Relaxed surfaces of CuAl2 (I4/mcm)

Miller indices refer to the conventional cell with roughly a = 6.0 Å, c = 4.8 Å. A slab's termination, or an adsorbate's site, needn't be the most stable one. Unless it was free, the lattice is the bulk crystal's, which may come from another functional.

A (110) slab (12 Al and 6 Cu atoms), relaxed in r2SCAN with the first 9 atoms held:
18
Lattice="4.8046 0 0 2.4023 4.2406 0 0 0 25.5102" pbc="T T F"
Al 4.805 0.746 5.81
Al 4.805 3.495 5.81
Al 2.402 2.12 7.051
Cu 1.201 0 7.958
Cu 3.603 0 7.958
Al 4.805 2.12 8.665
Al 2.402 0.769 10.061
Al 2.402 3.472 10.061
Al 4.805 2.12 11.412
Cu 1.201 0 12.167
Cu 3.603 0 12.167
Al 2.402 2.12 12.932
Al 4.805 0.748 14.281
Al 4.805 3.493 14.281
Al 2.402 2.12 15.678
Cu 1.201 0 16.392
Cu 3.603 0 16.392
Al 4.805 2.12 16.891

A (110) slab with Cl added as an adsorbate (36 Al, 1 Cl and 18 Cu atoms), relaxed in r2SCAN with the first 27 atoms held:
55
Lattice="7.207 4.2406 0 -7.207 4.2406 0 0 0 25.5102" pbc="T T F"
Al 0 2.12 6.104
Al -2.402 6.361 6.104
Al 2.402 6.361 6.104
Cu -6.006 4.241 6.611
Cu -3.603 4.241 6.611
Cu -1.201 4.241 6.611
Cu 1.201 4.241 6.611
Cu 3.603 4.241 6.611
Cu 6.006 4.241 6.611
Al -2.402 2.12 7.316
Al 2.402 2.12 7.316
Al 0 6.361 7.316
Al 0 0.749 8.719
Al -4.805 3.492 8.719
Al 0 3.492 8.719
Al 4.805 3.492 8.719
Al -2.402 4.989 8.719
Al 2.402 4.989 8.719
Al -2.402 2.12 10.061
Al 2.402 2.12 10.061
Al 0 6.361 10.061
Cu -6.006 4.241 10.829
Cu -3.603 4.241 10.829
Cu -1.201 4.241 10.829
Cu 1.201 4.241 10.829
Cu 3.603 4.241 10.829
Cu 6.006 4.241 10.829
Al 0 2.12 11.636
Al -2.408 6.369 11.595
Al 2.408 6.353 11.595
Al -2.393 3.447 12.911
Al -4.813 5.034 12.911
Al 0.014 5.008 12.93
Al -0.014 7.714 12.93
Al 2.418 3.499 12.954
Al 4.789 4.982 12.954
Al 0 2.12 14.343
Al 2.394 6.345 14.281
Al -2.394 6.376 14.281
Cu -6.002 4.223 14.997
Cu -3.603 4.241 14.962
Cu -1.205 4.258 14.997
Cu 1.212 4.222 15.089
Cu 3.603 4.241 15.147
Cu 5.995 4.259 15.089
Al 2.432 2.078 15.815
Al -2.432 2.162 15.815
Al 0 6.361 15.827
Al 0.075 0.771 17.146
Al 4.89 3.327 17.146
Al -0.075 3.469 17.146
Al 2.317 5.154 17.146
Al -4.794 3.557 17.154
Al -2.413 4.925 17.154
Cl 3.603 4.241 18.884

A (110) slab with Cl added as an adsorbate (36 Al, 1 Cl and 18 Cu atoms), relaxed in r2SCAN with the first 27 atoms held:
55
Lattice="7.207 4.2406 0 -7.207 4.2406 0 0 0 25.5102" pbc="T T F"
Al 0 2.12 6.104
Al -2.402 6.361 6.104
Al 2.402 6.361 6.104
Cu -6.006 4.241 6.611
Cu -3.603 4.241 6.611
Cu -1.201 4.241 6.611
Cu 1.201 4.241 6.611
Cu 3.603 4.241 6.611
Cu 6.006 4.241 6.611
Al -2.402 2.12 7.316
Al 2.402 2.12 7.316
Al 0 6.361 7.316
Al 0 0.749 8.719
Al -4.805 3.492 8.719
Al 0 3.492 8.719
Al 4.805 3.492 8.719
Al -2.402 4.989 8.719
Al 2.402 4.989 8.719
Al -2.402 2.12 10.061
Al 2.402 2.12 10.061
Al 0 6.361 10.061
Cu -6.006 4.241 10.829
Cu -3.603 4.241 10.829
Cu -1.201 4.241 10.829
Cu 1.201 4.241 10.829
Cu 3.603 4.241 10.829
Cu 6.006 4.241 10.829
Al -0.012 2.126 11.609
Al -2.402 6.348 11.614
Al 2.415 6.366 11.609
Al 2.407 3.445 12.902
Al -4.778 4.985 12.949
Al -0.027 4.985 12.949
Al 4.805 5.052 12.912
Al -0.005 7.685 12.902
Al -2.402 3.512 12.98
Al 0.002 2.115 14.315
Al -2.402 6.322 14.288
Al 2.4 6.356 14.315
Cu -6.025 4.233 14.974
Cu 1.221 4.233 14.974
Cu 3.608 4.224 14.977
Cu 6.001 4.224 14.977
Cu -3.61 4.21 15.184
Cu -1.195 4.21 15.184
Al -2.402 2.065 15.842
Al 2.447 2.108 15.838
Al -0.044 6.349 15.838
Al -4.994 3.305 17.089
Al 0.189 3.305 17.089
Al 4.805 3.591 17.149
Al -0.003 0.663 17.176
Al 2.405 4.904 17.176
Al -2.402 5.188 17.163
Cl -2.402 4.217 19.106

A (110) slab with OH added as an adsorbate (36 Al, 18 Cu, 1 H and 1 O atoms), relaxed in r2SCAN with the first 27 atoms held:
56
Lattice="7.207 4.2406 0 -7.207 4.2406 0 0 0 25.5102" pbc="T T F"
Al 0 2.12 6.104
Al -2.402 6.361 6.104
Al 2.402 6.361 6.104
Cu -6.006 4.241 6.611
Cu -3.603 4.241 6.611
Cu -1.201 4.241 6.611
Cu 1.201 4.241 6.611
Cu 3.603 4.241 6.611
Cu 6.006 4.241 6.611
Al -2.402 2.12 7.316
Al 2.402 2.12 7.316
Al 0 6.361 7.316
Al 0 0.749 8.719
Al -4.805 3.492 8.719
Al 0 3.492 8.719
Al 4.805 3.492 8.719
Al -2.402 4.989 8.719
Al 2.402 4.989 8.719
Al -2.402 2.12 10.061
Al 2.402 2.12 10.061
Al 0 6.361 10.061
Cu -6.006 4.241 10.829
Cu -3.603 4.241 10.829
Cu -1.201 4.241 10.829
Cu 1.201 4.241 10.829
Cu 3.603 4.241 10.829
Cu 6.006 4.241 10.829
Al -0.002 2.125 11.593
Al -2.402 6.355 11.599
Al 2.405 6.361 11.633
Al -2.392 3.487 12.939
Al 2.39 3.471 12.934
Al -4.79 5.012 12.932
Al -0.011 4.993 12.935
Al 4.794 5.024 12.919
Al 0.01 7.7 12.918
Al 0.014 2.134 14.279
Al -2.419 6.353 14.288
Al 2.414 6.363 14.335
Cu 3.6 4.224 15.024
Cu 6.006 4.248 14.977
Cu -6 4.262 15.013
Cu -3.587 4.228 15.084
Cu -1.199 4.236 15.07
Cu 1.187 4.257 15.069
Al -2.375 2.084 15.805
Al 2.4 2.123 15.843
Al -0.017 6.401 15.762
Al -2.433 5.109 17.141
Al -0.013 0.726 17.155
Al 0.049 3.389 17.163
Al -4.863 3.471 17.15
Al 4.829 3.525 17.156
Al 2.442 4.987 17.163
O -1.2 4.255 18.277
H -0.919 4.709 19.078
